Relaxed structures: RaAu2Cl6

In RaAu2Cl6, every Cl atom was replaced by F, Br or I. Each began in the structure of RaAu2Cl6, and the atoms and the lattice relaxed within its symmetry.

RaAu2Cl6 (Immm), relaxed in optB86b-vdW (VASP):
{"group": "Immm", "cell": {"a": 5.137, "b": 6.124, "c": 15.961}, "sites": [["Au", "4i", 0, 0, 0.2576], ["Cl", "4i", 0, 0, 0.1107], ["Cl", "4i", 0, 0, 0.4035], ["Cl", "4j", 0, 0.5, 0.2478], ["Ra", "2b", 0, 0.5, 0.5]]}

RaAu2Cl6 (Immm), relaxed in SCAN+rVV10 (VASP):
{"group": "Immm", "cell": {"a": 5.096, "b": 6.154, "c": 15.89}, "sites": [["Au", "4i", 0, 0, 0.2585], ["Cl", "4i", 0, 0, 0.1127], ["Cl", "4i", 0, 0, 0.4029], ["Cl", "4j", 0, 0.5, 0.2458], ["Ra", "2b", 0, 0.5, 0.5]]}

RaAu2F6 (Immm), relaxed in r2SCAN (our DFT code):
{"group": "Immm", "cell": {"a": 4.454, "b": 5.4, "c": 13.644}, "sites": [["Au", "4i", 0, 0, 0.2578], ["F", "4i", 0, 0, 0.1094], ["F", "4i", 0, 0, 0.4042], ["F", "4j", 0, 0.5, 0.2506], ["Ra", "2b", 0, 0.5, 0.5]]}

RaAu2F6 (Immm), relaxed in HSE06 (our DFT code):
{"group": "Immm", "cell": {"a": 4.448, "b": 5.528, "c": 13.689}, "sites": [["Au", "4i", 0, 0, 0.2565], ["F", "4i", 0, 0, 0.1092], ["F", "4i", 0, 0, 0.4015], ["F", "4j", 0, 0.5, 0.2512], ["Ra", "2b", 0, 0.5, 0.5]]}

RaAu2Br6 (Immm), relaxed in r2SCAN (our DFT code):
{"group": "Immm", "cell": {"a": 5.428, "b": 6.517, "c": 16.867}, "sites": [["Au", "4i", 0, 0, 0.2565], ["Br", "4i", 0, 0, 0.1098], ["Br", "4i", 0, 0, 0.4022], ["Br", "4j", 0, 0.5, 0.2491], ["Ra", "2b", 0, 0.5, 0.5]]}

RaAu2Br6 (Immm), relaxed in HSE06 (our DFT code) (doubtful: it relaxed to a cell whose proportions differ from the given one's by over 8%):
{"group": "Immm", "cell": {"a": 5.4, "b": 6.692, "c": 16.839}, "sites": [["Au", "4i", 0, 0, 0.2569], ["Br", "4i", 0, 0, 0.1105], ["Br", "4i", 0, 0, 0.402], ["Br", "4j", 0, 0.5, 0.2474], ["Ra", "2b", 0, 0.5, 0.5]]}

RaAu2I6 (I4/mmm), relaxed in optB86b-vdW (VASP) (doubtful: the cell's symmetry or starting geometry may have kept it from a lower structure):
{"group": "I4/mmm", "cell": {"a": 6.147, "c": 17.922}, "sites": [["Au", "4d", 0, 0.5, 0.25], ["I", "4e", 0, 0, 0.2541], ["I", "8g", 0, 0.5, 0.0997], ["Ra", "2b", 0, 0, 0.5]]}

RaAu2I6 (I4/mmm), relaxed in SCAN+rVV10 (VASP) (doubtful: the cell's symmetry or starting geometry may have kept it from a lower structure):
{"group": "I4/mmm", "cell": {"a": 6.162, "c": 17.757}, "sites": [["Au", "4d", 0, 0.5, 0.25], ["I", "4e", 0, 0, 0.2537], ["I", "8g", 0, 0.5, 0.1017], ["Ra", "2b", 0, 0, 0.5]]}

RaAu2I6 (I4/mmm), relaxed in HSEsol (our DFT code) (doubtful: the cell's symmetry or starting geometry may have kept it from a lower structure):
{"group": "I4/mmm", "cell": {"a": 6.116, "c": 17.674}, "sites": [["Au", "4d", 0, 0.5, 0.25], ["I", "4e", 0, 0, 0.2546], ["I", "8g", 0, 0.5, 0.1007], ["Ra", "2b", 0, 0, 0.5]]}

RaAu2Br6 (Immm), held on the lattice of RaAu2Cl6, relaxed in PBEsol (our DFT code):
{"group": "Immm", "cell": {"a": 5.086, "b": 6.153, "c": 15.817}, "sites": [["Au", "4i", 0, 0, 0.2585], ["Br", "4i", 0, 0, 0.1062], ["Br", "4i", 0, 0, 0.41], ["Br", "4j", 0, 0.5, 0.249], ["Ra", "2b", 0, 0.5, 0.5]]}

RaAu2Br6 (Immm), held on the lattice of RaAu2Cl6, relaxed in r2SCAN (our DFT code):
{"group": "Immm", "cell": {"a": 5.128, "b": 6.254, "c": 16.076}, "sites": [["Au", "4i", 0, 0, 0.2589], ["Br", "4i", 0, 0, 0.108], ["Br", "4i", 0, 0, 0.4085], ["Br", "4j", 0, 0.5, 0.2463], ["Ra", "2b", 0, 0.5, 0.5]]}

RaAu2Br6 (Immm), held on the lattice of RaAu2Cl6, relaxed in HSE06 (our DFT code):
{"group": "Immm", "cell": {"a": 5.105, "b": 6.426, "c": 16.063}, "sites": [["Au", "4i", 0, 0, 0.2595], ["Br", "4i", 0, 0, 0.109], ["Br", "4i", 0, 0, 0.4088], ["Br", "4j", 0, 0.5, 0.2445], ["Ra", "2b", 0, 0.5, 0.5]]}
